Relaxed structures: F-43m ZnS(110) on C2/c SnNb2O6(100)

4 cells of ZnS(110) on 3 of SnNb2O6(100), with [001] along [001]; the film is strained by +3.4% and −3.7% in the plane and −0.5% along its normal. The learned potential PET-MAD placed the film on the substrate, for up to three pairs of terminations. DFT then relaxed up to 6 Å on each side of the interface, with the rest of the substrate held and the rest of the film rigid, and the same atoms of each slab alone.

The strained slab of F-43m ZnS(110) alone (40 S and 40 Zn atoms), relaxed in r2SCAN+rVV10:
80
Lattice="0 5.5504 0 -14.6292 0 0 0 0 30.72" pbc="T T F"
S -11.821 1.261 6.739
S -8.164 1.262 6.74
S -4.508 1.262 6.739
S -0.85 1.26 6.738
Zn -13.651 2.384 7.333
Zn -9.994 2.385 7.332
Zn -6.337 2.386 7.332
Zn -2.68 2.386 7.333
Zn -11.816 5.548 8.662
Zn -8.16 5.549 8.663
Zn -4.503 5.548 8.662
Zn -0.845 5.548 8.662
S -13.647 4.125 8.779
S -9.989 4.124 8.779
S -6.333 4.125 8.778
S -2.675 4.125 8.779
S -11.816 1.327 10.622
S -8.16 1.327 10.622
S -4.502 1.327 10.622
S -0.844 1.327 10.622
Zn -13.644 2.752 10.668
Zn -9.987 2.752 10.669
Zn -6.33 2.752 10.668
Zn -2.672 2.752 10.669
S -13.645 4.123 12.528
S -9.988 4.123 12.528
S -6.33 4.123 12.528
S -2.673 4.123 12.528
Zn -11.816 5.541 12.528
Zn -8.159 5.541 12.528
Zn -4.502 5.541 12.528
Zn -0.844 5.541 12.528
S -11.816 1.347 14.417
S -8.159 1.347 14.417
S -4.502 1.347 14.417
S -0.844 1.347 14.417
Zn -13.645 2.766 14.417
Zn -9.988 2.766 14.417
Zn -6.33 2.766 14.417
Zn -2.673 2.766 14.417
S -13.645 4.123 16.305
S -9.988 4.123 16.305
S -6.33 4.123 16.305
S -2.673 4.123 16.305
Zn -11.816 5.541 16.305
Zn -8.159 5.541 16.305
Zn -4.502 5.541 16.305
Zn -0.844 5.541 16.305
S -11.816 1.347 18.194
S -8.159 1.347 18.194
S -4.502 1.347 18.194
S -0.844 1.347 18.194
Zn -13.645 2.766 18.194
Zn -9.988 2.766 18.194
Zn -6.33 2.766 18.194
Zn -2.673 2.766 18.194
S -13.644 4.105 20.102
S -9.986 4.105 20.102
S -6.329 4.105 20.102
S -2.672 4.105 20.102
Zn -11.816 5.532 20.051
Zn -8.158 5.532 20.051
Zn -4.501 5.532 20.051
Zn -0.844 5.532 20.051
S -11.815 1.351 21.944
S -8.158 1.351 21.944
S -4.501 1.351 21.944
S -0.844 1.351 21.944
Zn -13.644 2.776 22.059
Zn -9.986 2.776 22.059
Zn -6.329 2.776 22.059
Zn -2.672 2.776 22.059
Zn -11.819 5.162 23.387
Zn -8.162 5.162 23.387
Zn -4.504 5.162 23.387
Zn -0.847 5.162 23.387
S -13.647 4.038 23.982
S -9.99 4.038 23.982
S -6.332 4.038 23.982
S -2.675 4.038 23.982
